Relaxed point defects in SnSeS3Sr3 (R3m)

Each is one defect in a periodic cell, named by the atoms that it adds and removes. Nearby atoms may have rearranged, and its site needn't be the most stable one. Unless it was free, the lattice is the bulk crystal's, which may come from another functional.

One S vacancy (S23Se8Sn8Sr24), relaxed in r2SCAN:
63
Lattice="-8.6631 5.0016 7.0072 -8.6631 -5.0016 -7.0072 -17.3262 -10.0033 7.0072" pbc="T T T"
Sn -8.684 -4.997 -6.737
S -10.63 -3.877 -5.356
Se -13.009 -7.494 -5.18
Sr -15.198 -6.23 -3.468
Sr -10.83 -6.235 -3.451
Sr -8.663 -2.496 -3.431
Sn -17.31 -9.985 -3.249
Sn -13.003 -2.524 -3.249
S -6.142 -1.456 -2.026
S -11.079 -1.392 -1.862
S -19.273 -8.882 -1.835
S -15.379 -8.866 -1.84
S -13.006 -4.756 -1.84
S -14.939 -1.376 -1.835
Se -17.331 -4.999 -1.656
Se -8.67 -4.997 -1.669
Sr -19.465 -11.194 0.026
Sr -6.506 -3.691 0.029
Sr -13.033 -0.053 0.026
Sr -4.388 -0.022 0.029
Sr -23.841 -11.243 0.067
Sr -17.313 -7.511 0.074
Sr -15.146 -3.758 0.074
Sr -19.511 -3.74 0.057
Sr -10.836 -3.731 0.061
Sn -21.672 -7.486 0.27
Sn -8.889 0.131 0.434
S -21.654 -9.738 1.641
S -15.389 1.115 1.641
S -23.615 -6.362 1.652
S -19.716 -6.375 1.655
S -14.937 -6.381 1.67
S -11.049 -6.377 1.669
S -17.332 -2.246 1.655
S -8.698 -2.245 1.678
S -6.736 1.152 1.678
Se -25.997 -9.999 1.834
Se -12.99 -2.49 1.85
Sr -28.153 -8.754 3.583
Sr -23.828 -8.756 3.577
Sr -19.513 -8.743 3.562
Sr -15.143 -8.739 3.565
Sr -21.673 -5.009 3.556
Sr -12.998 -5.024 3.565
Sr -10.79 -1.322 3.604
Sr -15.179 -1.237 3.562
Sr -8.582 2.503 3.604
Sn -12.865 2.426 3.68
Sn -17.334 -4.997 3.773
S -25.991 -7.215 5.146
S -12.964 0.24 5.13
S -11.021 3.604 5.13
S -17.326 -7.246 5.157
S -19.278 -3.875 5.157
S -15.383 -3.879 5.157
Se -21.665 -7.499 5.339
Se -30.305 -7.512 5.377
Sr -23.844 -6.256 7.069
Sr -19.488 -6.245 7.067
Sr -17.33 -2.508 7.067
Sn -21.648 -2.506 7.283
S -21.659 -4.749 8.676
Se -25.996 -5.011 8.858
